Relaxed surfaces of Rb2Mg7Mo12O32 (P3m1)

Miller indices refer to the conventional cell with roughly a = 5.8 Å, c = 21.9 Å. A slab's termination, or an adsorbate's site, needn't be the most stable one. Unless it was free, the lattice is the bulk crystal's, which may come from another functional.

A (10-13) slab (35 Mg, 60 Mo, 160 O and 10 Rb atoms), relaxed in r2SCAN with the first 60 atoms held:
265
Lattice="5.7875 0 0 2.8937 26.5909 0 0 0 38.2317" pbc="T T F"
Rb 5.787 3.726 16.475
Mo 1.628 14.035 16.58
Mo 4.16 14.035 16.58
O 4.226 18.194 17.199
O 7.349 18.194 17.199
Mg 5.787 11.187 17.539
Mg 5.787 17.085 17.531
Rb 2.894 2.556 17.699
O 2.894 20.445 17.81
O 5.787 23.441 17.838
O 2.894 26.363 17.816
O 5.787 20.527 17.88
O 2.894 23.72 17.881
Mo 4.519 25.027 18.038
Mo 7.056 25.027 18.038
O 5.787 26.5 17.979
O 1.573 7.996 18.302
O 4.215 7.996 18.302
O 1.494 5.04 18.423
O 4.293 5.04 18.423
Mo 2.894 12.795 18.389
Mo 2.894 6.372 18.542
Mg 2.894 9.567 18.454
O 4.346 14.095 18.524
O 7.229 14.095 18.524
O 1.573 11.203 18.652
O 4.214 11.203 18.652
Mo 2.894 18.527 18.784
Mg 2.894 22.093 18.94
O 2.894 16.536 19.181
Mg 5.787 7.953 19.374
O 5.787 16.665 19.43
Mo 5.787 23.785 19.85
Mg 5.787 14.662 19.922
O 4.351 19.12 19.933
O 7.224 19.12 19.933
Mg 5.787 20.63 19.962
O 4.39 25.131 19.975
O 7.185 25.131 19.975
O 4.447 22.199 20.099
O 7.128 22.199 20.099
O 2.894 3.67 20.422
Mo 1.627 5.132 20.351
Mo 4.161 5.132 20.351
O 5.787 6.455 20.549
O 5.787 9.585 20.493
O 2.894 9.91 20.538
O 2.894 12.596 20.531
Rb 2.894 0.892 20.609
O 5.787 3.803 20.579
O 2.894 6.76 20.581
O 5.787 12.683 20.584
Mo 4.152 17.294 20.582
Mo 7.423 17.294 20.582
Mo 1.266 11.201 20.714
Mo 4.521 11.201 20.714
O 4.455 15.36 21.333
O 7.12 15.36 21.333
Mg 2.894 8.353 21.673
Mg 2.894 14.25 21.665
O 5.787 12.882 7.46
Rb 5.787 10.381 7.797
O 2.894 12.753 8.169
Mo 4.564 14.2 8.214
Mo 7.011 14.2 8.214
O 2.894 15.392 8.25
O 5.787 15.823 8.308
O 2.894 5.385 9.325
O 2.894 2.577 9.512
Rb 2.894 8.186 9.458
Mg 5.787 17.605 9.501
O 5.787 2.842 9.552
O 2.894 25.902 9.605
O 5.787 5.358 9.71
Mo 1.543 4.08 9.926
Mo 4.245 4.08 9.926
O 1.501 10.804 10.013
O 4.287 10.804 10.013
O 4.463 19.445 9.962
O 7.112 19.445 9.962
O 1.594 13.826 10.101
O 4.193 13.826 10.101
Mo 2.894 12.164 10.197
Mg 2.894 15.53 10.269
Mo 2.894 18.718 10.403
Mg 5.787 1.08 10.508
O 4.249 16.951 10.572
O 7.326 16.951 10.572
Mo 2.894 24.403 10.69
O 2.894 22.375 10.786
Mg 5.787 13.754 11.149
O 5.787 22.401 11.191
Mg 5.787 20.354 11.433
Mo 2.894 2.811 11.575
O 4.365 24.863 11.749
O 7.21 24.863 11.749
O 1.542 1.257 11.761
O 4.245 1.257 11.761
O 1.527 4.323 11.753
O 4.261 4.323 11.753
Mg 5.787 26.315 11.842
O 2.894 9.366 11.98
Mo 1.626 10.845 11.987
Mo 4.161 10.845 11.987
O 5.787 9.508 12.231
O 5.787 12.16 12.202
O 2.894 12.467 12.241
O 5.787 15.296 12.301
Mo 4.181 22.93 12.296
Mo 7.394 22.93 12.296
Rb 2.894 6.64 12.406
O 2.894 15.605 12.364
O 2.894 18.257 12.419
O 5.787 18.387 12.397
Mo 4.526 16.899 12.53
Mo 7.048 16.899 12.53
O 4.468 20.988 12.998
O 7.107 20.988 12.998
Mg 2.894 14.021 13.42
Mg 2.894 19.961 13.426
Rb 5.787 5.407 13.64
O 2.894 2.599 13.653
O 5.787 23.246 13.693
O 2.894 23.287 13.74
O 2.894 26.28 13.713
O 5.787 2.755 13.818
O 5.787 26.562 13.789
Mo 1.256 1.275 13.915
Mo 4.532 1.275 13.915
O 1.335 10.837 14.082
O 4.453 10.837 14.082
O 1.396 7.894 14.269
O 4.391 7.894 14.269
Mg 5.787 12.414 14.294
Mo 5.787 15.643 14.323
Mo 5.787 9.233 14.364
O 4.469 14.018 14.524
O 7.106 14.018 14.524
O 4.341 16.916 14.487
O 7.234 16.916 14.487
Mo 5.787 21.327 14.611
Mg 5.787 24.896 14.816
O 5.787 19.343 15.057
Mg 2.894 10.811 15.199
O 2.894 19.498 15.306
Mo 5.787 0.032 15.716
O 1.39 1.406 15.836
O 4.398 1.406 15.836
Mg 2.894 17.498 15.814
O 4.336 21.94 15.767
O 7.238 21.94 15.767
Mg 2.894 23.453 15.806
O 4.23 25.04 15.961
O 7.345 25.04 15.961
Mo 1.268 7.993 16.203
Mo 4.52 7.993 16.203
O 5.787 6.532 16.278
O 2.894 6.662 16.433
O 2.894 9.31 16.393
O 5.787 9.626 16.405
O 2.894 12.415 16.352
O 5.787 12.734 16.396
O 5.787 15.415 16.441
Mo 4.532 20.127 16.443
Mo 7.043 20.127 16.443
O 2.894 15.515 16.466
Rb 2.894 26.298 21.824
O 5.787 17.612 21.947
O 2.894 17.698 22.016
O 2.894 20.628 22.008
O 5.787 20.903 22.033
O 5.787 23.542 21.957
Mo 4.163 22.22 22.194
Mo 7.412 22.22 22.194
O 2.894 23.693 22.162
O 1.321 5.149 22.43
O 4.466 5.149 22.43
O 1.396 2.207 22.526
O 4.391 2.207 22.526
Mo 5.787 9.959 22.519
Mo 5.787 3.529 22.647
Mg 5.787 6.737 22.584
O 1.451 11.264 22.661
O 4.336 11.264 22.661
O 1.319 8.366 22.774
O 4.469 8.366 22.774
Mo 5.787 15.685 22.906
Mg 5.787 19.265 23.049
O 5.787 13.694 23.297
Mg 2.894 5.089 23.509
O 2.894 13.825 23.558
Mg 2.894 11.805 24.046
Mo 2.894 21.004 23.994
O 4.332 16.278 24.058
O 7.243 16.278 24.058
Mg 2.894 17.769 24.08
O 4.299 22.325 24.153
O 7.276 22.325 24.153
O 4.248 19.355 24.256
O 7.327 19.355 24.256
O 5.787 0.806 24.501
Mo 1.254 2.281 24.462
Mo 4.533 2.281 24.462
O 2.894 0.889 24.601
O 2.894 6.744 24.567
O 5.787 7.057 24.644
O 2.894 3.562 24.662
O 5.787 3.897 24.689
O 5.787 9.745 24.662
O 2.894 9.842 24.724
Mo 4.524 14.448 24.697
Mo 7.051 14.448 24.697
Mo 1.63 8.35 24.836
Mo 4.158 8.35 24.836
Rb 2.894 24.635 24.892
O 1.563 12.529 25.459
O 4.225 12.529 25.459
Mg 5.787 5.496 25.753
Mg 5.787 11.403 25.771
O 5.787 17.672 26.041
O 2.894 14.779 26.085
O 5.787 14.829 26.123
O 2.894 18.014 26.092
O 2.894 20.671 26.146
Mo 4.521 19.371 26.261
Mo 7.054 19.371 26.261
O 5.787 20.821 26.396
Mo 2.894 0.456 26.502
O 1.556 2.216 26.517
O 4.231 2.216 26.517
Rb 5.787 23.349 26.493
Mo 2.894 7.058 26.604
Mg 2.894 3.724 26.778
O 1.604 5.442 26.786
O 4.183 5.442 26.786
O 1.435 8.353 26.793
O 4.353 8.353 26.793
Mo 2.894 12.862 27.043
O 4.408 26.095 26.953
O 7.167 26.095 26.953
O 2.894 10.825 27.33
Mg 2.894 16.428 27.268
Mg 5.787 2.174 27.634
O 5.787 10.969 27.656
Mo 5.787 17.704 27.925
Mg 5.787 14.783 28.127
O 4.372 19.006 28.144
O 7.203 19.006 28.144
Mg 5.787 8.894 28.243
O 4.346 13.371 28.233
O 7.229 13.371 28.233
O 4.527 16.351 28.306
O 7.048 16.351 28.306
Mo 1.217 5.344 28.742
Mo 4.571 5.344 28.742
O 2.894 6.782 28.718
O 5.787 3.725 28.799
O 2.894 4.143 28.782
Mo 1.687 11.446 28.793
Mo 4.101 11.446 28.793
O 5.787 6.885 28.965
Mg 2.894 8.544 29.473
O 1.395 9.673 29.461
O 4.393 9.673 29.461
O 2.894 11.931 30.191

A (11-24) slab (35 Mg, 60 Mo, 160 O and 10 Rb atoms), relaxed in r2SCAN with the first 94 atoms held:
265
Lattice="10.0242 0 0 0 24.7985 0 0 0 28.6545" pbc="T T F"
Mo 2.615 3.391 11.876
O 2.479 15.36 11.915
Mg 1.671 0.378 12.135
Rb 8.354 12.775 12.133
Mo 9.085 22.457 12.131
Mo 7.627 3.215 12.209
Mg 6.683 6.658 12.177
O 7.547 10.09 12.296
Mo 5.951 16.498 12.258
Mg 0 19.375 12.345
Mg 5.012 0.95 12.436
O 3.341 7.09 12.405
O 2.535 10.044 12.384
O 8.476 7.315 12.524
Mo 4.072 22.289 12.451
O 4.183 4.306 12.583
O 9.195 4.315 12.565
Mo 0.939 16.33 12.577
O 8.354 1.374 12.66
Mg 6.683 20.1 12.727
O 3.209 1.593 12.776
O 2.503 23.391 12.822
O 7.515 23.386 12.831
O 9.262 17.537 12.868
O 3.341 20.408 12.89
O 8.5 20.668 13.027
Mo 1.877 8.347 13.068
O 4.249 17.419 13.091
O 0.055 14.707 13.153
O 5.012 14.883 13.246
Mo 9.806 2.628 13.322
O 0 9.211 13.524
O 4.955 9.392 13.62
Mo 1.879 21.698 13.57
O 0.774 6.689 13.709
Mo 3.134 15.738 13.697
O 1.671 3.54 13.803
O 6.671 3.635 13.853
O 5.786 6.59 13.897
O 0.901 0.971 13.954
O 0 22.623 14.059
O 5.018 22.713 14.106
O 5.913 0.864 14.156
Mo 4.074 7.755 14.19
O 0.762 20.052 14.195
O 6.537 16.803 14.259
Mo 7.627 2.041 14.435
Mg 5.012 4.751 14.442
O 2.479 14.054 14.39
O 1.671 17.041 14.385
O 5.774 19.934 14.418
Mo 9.086 7.588 14.506
O 7.491 14.01 14.475
Mg 8.354 17.308 14.526
Rb 6.683 11.183 14.565
Mg 1.671 5.308 14.736
Rb 3.341 11.424 14.692
Mo 4.072 21.107 14.69
Mg 6.683 23.826 14.694
Mo 2.615 1.865 14.768
Mo 0.939 15.147 14.818
O 2.535 8.74 14.855
O 7.547 8.693 14.943
Mg 5.012 18.025 14.904
O 8.354 5.74 14.964
Mo 9.085 20.938 15.01
Mg 0 24.397 14.995
O 4.183 2.964 15.124
O 9.195 2.955 15.142
O 3.464 5.964 15.083
Mo 5.951 14.979 15.136
O 3.341 0.024 15.22
O 8.222 0.242 15.335
Mg 1.671 18.749 15.286
O 4.249 16.186 15.427
O 8.354 19.058 15.449
O 2.503 22.036 15.39
O 7.515 22.04 15.382
Mo 6.889 6.996 15.628
O 9.262 16.068 15.65
O 3.487 19.317 15.586
O 5.067 13.356 15.712
O 0 13.532 15.805
Mo 4.794 1.277 15.881
O 5.012 7.86 16.083
Mo 6.891 20.347 16.13
O 9.967 8.041 16.179
O 5.786 5.339 16.268
Mo 8.146 14.388 16.256
O 6.683 2.189 16.363
O 1.659 2.284 16.413
O 0.774 5.239 16.456
O 5.913 24.419 16.513
O 0.006 21.363 16.666
O 1.726 12.098 7.117
O 2.945 19.015 7.06
Rb 9.395 15.247 7.986
O 5.008 11.847 8.108
Mo 1.962 10.858 8.261
O 9.71 18.409 8.297
O 4.749 17.355 8.367
Mo 9.789 5.141 8.549
O 0.767 9.392 8.504
Mo 3.126 18.308 8.579
O 6.652 6.256 8.657
Rb 3.922 14.534 8.711
O 2.016 16.725 8.737
O 0.914 3.641 8.798
O 1.545 6.192 8.781
O 5.88 9.247 8.84
Mo 1.98 24.241 8.755
O 5.019 0.543 8.887
O 0.063 0.471 9.067
O 5.902 3.557 9.088
Mo 4.44 10.58 9.09
O 0.767 22.763 9.062
O 6.519 19.511 9.244
Mo 7.418 4.813 9.304
O 7.472 16.759 9.333
Mg 8.366 19.863 9.256
Mg 5.131 7.435 9.388
O 5.817 22.643 9.352
Mo 4.238 23.906 9.546
Mg 6.543 1.706 9.649
Mg 1.705 7.928 9.607
Mo 9.278 10.232 9.569
Mo 0.737 17.952 9.619
O 1.863 19.578 9.557
Mo 2.48 4.633 9.725
O 7.743 11.341 9.673
O 8.473 8.435 9.822
O 3.492 8.683 9.831
O 2.859 11.582 9.784
Mg 9.954 2.235 9.853
O 4.121 5.673 9.858
Mg 5.163 20.777 9.867
O 3.27 2.792 10.05
Mo 5.945 17.733 9.994
Mo 9.22 23.727 9.967
O 9.049 5.684 10.147
Mg 1.77 21.405 10.113
O 7.568 24.744 10.131
O 4.234 18.968 10.222
O 8.439 21.81 10.24
O 8.154 2.872 10.281
O 2.629 0.013 10.391
Mo 6.973 9.681 10.484
O 10.017 16.312 10.608
O 3.564 21.971 10.558
Mo 4.764 3.993 10.732
O 4.962 16.159 10.67
O 9.155 18.879 10.685
O 5.104 10.612 10.942
Mo 6.915 23.054 10.97
Mo 8.098 17.142 11.149
O 5.819 8.057 11.172
O 0.026 10.753 11.165
O 6.647 4.885 11.289
O 0.788 7.941 11.335
O 5.844 2.347 11.432
O 1.652 5.05 11.363
O 0.888 2.252 11.592
O 5.063 23.95 11.584
O 0.002 24.127 11.613
Mo 9.095 9.063 11.689
O 1.503 18.093 11.678
O 5.828 21.438 11.698
O 7.48 15.415 11.82
O 0.791 21.33 11.846
Mg 10.011 6.085 11.912
Mo 4.059 8.935 11.947
Rb 1.87 12.709 11.893
O 6.643 18.395 11.86
Mg 3.327 18.667 11.903
O 5.03 21.271 16.625
Mo 9.114 6.402 16.695
O 0.965 24.332 16.708
O 1.524 15.405 16.847
O 5.786 18.69 16.773
Mg 0.005 3.316 16.93
O 7.483 12.684 16.94
O 0.74 18.601 16.915
Mo 2.576 0.69 16.955
O 6.687 15.69 16.95
Mo 4.104 6.245 17.1
O 2.467 12.63 17.087
Mg 3.348 15.934 17.094
Rb 1.71 9.824 17.163
Mo 9.089 19.736 17.234
Mg 1.657 22.423 17.214
Mo 7.599 0.5 17.35
Mg 6.627 3.919 17.326
O 3.394 4.358 17.406
O 7.567 7.327 17.448
Rb 8.016 10.041 17.429
Mo 5.969 13.804 17.367
Mg 0.004 16.688 17.425
O 2.574 7.331 17.628
Mo 4.092 19.587 17.589
Mg 5.118 22.986 17.585
O 4.165 1.556 17.689
Mo 0.894 13.646 17.656
O 8.345 23.436 17.715
O 9.161 1.605 17.751
O 8.476 4.474 17.806
O 3.312 17.705 17.933
O 7.514 20.649 17.946
O 2.539 20.713 17.949
O 9.206 14.808 18.024
Mg 6.629 17.383 17.98
O 8.495 17.952 18.043
O 3.281 23.624 17.985
Mo 1.961 5.554 18.198
O 4.215 14.644 18.223
O 9.911 11.947 18.316
O 4.988 12.16 18.288
Mo 9.749 24.685 18.513
O 0.908 3.89 18.576
Mo 1.859 18.992 18.677
O 4.984 6.553 18.832
O 0.045 6.387 18.925
Mo 3.124 13.014 18.87
O 6.622 0.82 19.024
O 5.702 3.737 18.986
O 0.875 23.079 18.985
O 10.013 19.875 19.141
O 1.599 0.823 19.158
Mo 4.096 4.79 19.198
O 0.8 17.383 19.155
O 5.023 19.897 19.292
O 5.989 22.816 19.275
O 6.575 13.988 19.431
Mg 4.95 1.972 19.493
Mo 9.23 4.849 19.547
O 5.564 17.092 19.542
Mo 7.588 23.902 19.474
O 1.603 14.317 19.556
Mo 3.962 18.237 19.748
O 2.356 11.331 19.822
Mo 0.826 12.474 19.786
Mg 6.769 21.002 19.778
Mo 2.704 24.108 19.754
Mg 8.457 14.6 19.872
Mg 9.99 21.665 19.943
Mg 1.562 2.763 19.979
O 2.583 5.785 20.006
Mg 4.732 15.397 20.033
Mo 8.926 18.041 20.032
O 3.442 3.167 20.122
Rb 6.932 7.906 20.122
Rb 3.244 8.445 20.138
Mo 5.513 12.388 20.165
O 9.094 0.128 20.261
O 4.002 0.325 20.317
O 7.884 5.474 20.409
Mg 1.351 16.075 20.447
O 2.474 19.301 20.45
O 8.239 22.259 20.353
O 3.237 16.606 20.594
O 7.764 19.22 20.598
O 5.905 10.772 20.659
O 4.165 13.563 20.725
O 9.161 16.316 20.742
O 9.904 3.768 20.779
O 2.476 22.997 21.019
